Relaxed structures: P63/mmc Be(10-11) on Pm-3m NiAl(110)

5 cells of Be(10-11) on 4 of NiAl(110), with [1-543] along [1-12]; the film is strained by +1.1% and −0.9% in the plane and −0.1% along its normal. The learned potential PET-MAD placed the film on the substrate, for up to three pairs of terminations. DFT then relaxed up to 6 Å on each side of the interface, with the rest of the substrate held and the rest of the film rigid, and the same atoms of each slab alone.

The interface (Al24Be60Ni24), relaxed in r2SCAN+rVV10:
108
Lattice="5.7145 4.0408 0 -5.7145 4.0408 0 0 0 34.56" pbc="T T F"
Al -4.286 4.044 6.92
Al -1.429 4.044 6.92
Al 1.428 4.044 6.92
Al 4.285 4.044 6.92
Ni -2.857 2.023 7.058
Ni 0 2.023 7.058
Ni 2.857 2.023 7.058
Ni 0 6.063 7.058
Al -1.43 2.02 8.98
Al 1.428 2.02 8.98
Ni -2.858 4.04 9.035
Ni -0.001 4.04 9.035
Ni 2.856 4.04 9.035
Ni 5.714 4.04 9.035
Al -1.43 6.061 8.98
Al 1.428 6.061 8.98
Ni -2.857 2.02 11.003
Ni 0 2.02 11.003
Ni 2.857 2.02 11.003
Al -4.286 4.041 11.012
Al -1.429 4.041 11.012
Al 1.428 4.041 11.012
Al 4.285 4.041 11.012
Ni 0 6.061 11.003
Al -1.42 2.014 13.023
Al 1.421 2.014 13.023
Ni -2.86 4.035 13.024
Ni 0 4.047 13.017
Ni 2.86 4.037 13.023
Al -1.438 6.056 13.032
Al 1.436 6.056 13.033
Ni 0 8.067 13.031
Al -1.429 4.031 15.044
Al 1.429 4.032 15.042
Ni -2.804 2.009 15.056
Ni 0.004 2.008 15.063
Ni 2.805 2.009 15.057
Al -4.284 4.02 15.06
Al 4.284 4.021 15.059
Ni -0.006 6.049 15.05
Al -1.492 6.03 16.966
Al 1.482 6.03 16.954
Al -1.369 1.999 17.062
Al 1.38 2.001 17.068
Ni -2.83 3.981 17.128
Ni 2.833 3.994 17.122
Ni 0.001 4.055 17.081
Ni -0.003 7.964 17.127
Be -1.098 4.817 18.922
Be 1.167 4.809 18.913
Be 0.026 0.91 18.985
Be -3.339 4.919 18.994
Be 3.406 4.909 18.992
Be -1.092 7.117 19.141
Be 1.163 7.122 19.132
Be -2.299 3.048 19.196
Be 0.028 3.041 19.176
Be 2.365 3.047 19.196
Be -1.125 1.798 20.593
Be 1.188 1.798 20.59
Be -2.222 5.839 20.605
Be 0.035 5.832 20.598
Be 2.288 5.839 20.605
Be -3.425 3.964 20.922
Be -1.126 3.962 20.906
Be 1.188 3.962 20.904
Be 3.491 3.964 20.921
Be 0.035 8.004 20.916
Be -2.263 2.709 22.321
Be 0.032 2.711 22.318
Be 2.328 2.709 22.321
Be -1.101 6.743 22.324
Be 1.168 6.743 22.324
Be -1.109 0.848 22.628
Be 1.175 0.848 22.627
Be -2.254 4.887 22.626
Be 0.033 4.884 22.613
Be 2.32 4.887 22.624
Be -3.397 3.626 24.032
Be -1.111 3.626 24.032
Be 1.175 3.626 24.032
Be 3.461 3.626 24.032
Be 0.032 7.667 24.032
Be -2.251 1.773 24.352
Be 0.035 1.773 24.352
Be 2.32 1.773 24.352
Be -1.108 5.814 24.352
Be 1.178 5.814 24.352
Be -4.537 4.541 25.724
Be -2.251 4.541 25.724
Be 0.035 4.541 25.724
Be 2.32 4.541 25.724
Be 4.606 4.541 25.724
Be -3.395 2.683 26.087
Be -1.109 2.683 26.087
Be 1.177 2.683 26.087
Be 3.463 2.683 26.087
Be 0.034 6.723 26.087
Be 0.032 1.407 27.483
Be -3.397 5.448 27.483
Be -1.111 5.448 27.483
Be 1.174 5.448 27.483
Be 3.46 5.448 27.483
Be -4.541 3.628 27.727
Be -2.255 3.628 27.727
Be 0.031 3.628 27.727
Be 2.317 3.628 27.727
Be 4.603 3.628 27.727

The strained slab of P63/mmc Be(10-11) alone (Be60), relaxed in r2SCAN+rVV10:
60
Lattice="5.7145 4.0408 0 -5.7145 4.0408 0 0 0 22.4" pbc="T T F"
Be 0.035 0.834 6.792
Be -3.394 4.875 6.792
Be -1.108 4.875 6.792
Be 1.178 4.875 6.792
Be 3.463 4.875 6.792
Be -2.251 3.065 7.028
Be 0.035 3.065 7.028
Be 2.32 3.065 7.028
Be -1.108 7.106 7.028
Be 1.178 7.106 7.028
Be -1.108 1.784 8.43
Be 1.178 1.784 8.43
Be -2.251 5.824 8.43
Be 0.035 5.824 8.43
Be 2.321 5.824 8.43
Be -3.393 3.971 8.802
Be -1.107 3.971 8.802
Be 1.178 3.971 8.802
Be 3.464 3.97 8.802
Be 0.035 8.011 8.802
Be -2.25 2.694 10.171
Be 0.035 2.694 10.171
Be 2.321 2.694 10.171
Be -1.108 6.735 10.171
Be 1.178 6.735 10.171
Be -1.107 0.842 10.498
Be 1.179 0.842 10.498
Be -2.25 4.883 10.498
Be 0.036 4.883 10.498
Be 2.322 4.883 10.498
Be -3.393 3.618 11.888
Be -1.107 3.618 11.888
Be 1.178 3.618 11.888
Be 3.464 3.618 11.888
Be 0.035 7.659 11.888
Be -2.248 1.765 12.208
Be 0.038 1.765 12.208
Be 2.324 1.764 12.208
Be -1.105 5.805 12.208
Be 1.181 5.805 12.208
Be -4.533 4.532 13.579
Be -2.248 4.532 13.579
Be 0.038 4.532 13.579
Be 2.324 4.532 13.579
Be 4.61 4.532 13.579
Be -3.391 2.674 13.943
Be -1.105 2.674 13.943
Be 1.18 2.674 13.943
Be 3.466 2.674 13.943
Be 0.038 6.715 13.943
Be 0.035 1.399 15.339
Be -3.394 5.44 15.339
Be -1.108 5.44 15.339
Be 1.178 5.44 15.339
Be 3.464 5.44 15.339
Be -4.537 3.619 15.583
Be -2.251 3.619 15.583
Be 0.034 3.619 15.583
Be 2.32 3.619 15.583
Be 4.606 3.619 15.583
